Relaxed point defects in CaPdZn (Pnma)

Each is one defect in a periodic cell, named by the atoms that it adds and removes. Nearby atoms may have rearranged, and its site needn't be the most stable one. Unless it was free, the lattice is the bulk crystal's, which may come from another functional.

One interstitial H atom (Ca8HPd8Zn8), relaxed in r2SCAN with the lattice free:
25
Lattice="7.1816 4.3759 -0.0026 -14.3632 0 0.0053 -7.1844 -8.7518 7.668" pbc="T T T"
Zn 2.37 3.285 0.649
Zn -4.767 3.285 0.668
Pd -2.129 3.285 0.785
H -0.426 3.285 0.813
Pd 5.029 3.285 0.781
Ca -7.114 1.096 1.509
Ca 0.067 1.099 1.506
Ca -3.545 1.094 2.386
Ca 3.637 1.101 2.383
Pd -12.963 -1.091 3.116
Pd -5.702 -1.091 3.145
Zn -1.245 -1.091 3.233
Zn -8.428 -1.091 3.308
Zn -13.159 -3.282 4.484
Zn -5.978 -3.275 4.482
Pd -8.644 -3.286 4.624
Pd -1.462 -3.271 4.621
Ca -18.045 -5.466 5.337
Ca -10.858 -5.466 5.356
Ca -14.451 -5.466 6.234
Ca -7.245 -5.466 6.189
Pd -19.417 -7.656 6.932
Pd -12.236 -7.652 6.929
Zn -9.592 -7.669 7.067
Zn -16.774 -7.64 7.069
